Relaxed crystal structures

SrSm2Al2O7 (I4/mmm), relaxed in r2SCAN:
{"group": "I4/mmm", "cell": {"a": 3.712, "c": 19.92}, "sites": [["Sr", "2a", 0, 0, 0], ["Sm", "4e", 0, 0, 0.181], ["Al", "4e", 0, 0, 0.4066], ["O", "2b", 0, 0, 0.5], ["O", "4e", 0, 0, 0.2974], ["O", "8g", 0, 0.5, 0.1029]]}

Sr2PbHf2O7 (I4/mmm), relaxed in r2SCAN:
{"group": "I4/mmm", "cell": {"a": 4.115, "c": 20.944}, "sites": [["Pb", "2a", 0, 0, 0], ["Sr", "4e", 0, 0, 0.1866], ["Hf", "4e", 0, 0, 0.3999], ["O", "2b", 0, 0, 0.5], ["O", "4e", 0, 0, 0.3014], ["O", "8g", 0, 0.5, 0.1]]}

SrCa2Si2O7 (I4/mmm), relaxed in r2SCAN:
{"group": "I4/mmm", "cell": {"a": 3.609, "c": 18.956}, "sites": [["Sr", "2a", 0, 0, 0], ["Ca", "4e", 0, 0, 0.1859], ["Si", "4e", 0, 0, 0.401], ["O", "2b", 0, 0, 0.5], ["O", "4e", 0, 0, 0.3074], ["O", "8g", 0, 0.5, 0.0983]]}

Tl2SrTa2O7 (I4/mmm), relaxed in r2SCAN:
{"group": "I4/mmm", "cell": {"a": 3.966, "c": 23.148}, "sites": [["Sr", "2a", 0, 0, 0], ["Tl", "4e", 0, 0, 0.1955], ["Ta", "4e", 0, 0, 0.4092], ["O", "2b", 0, 0, 0.5], ["O", "4e", 0, 0, 0.3285], ["O", "8g", 0, 0.5, 0.082]]}
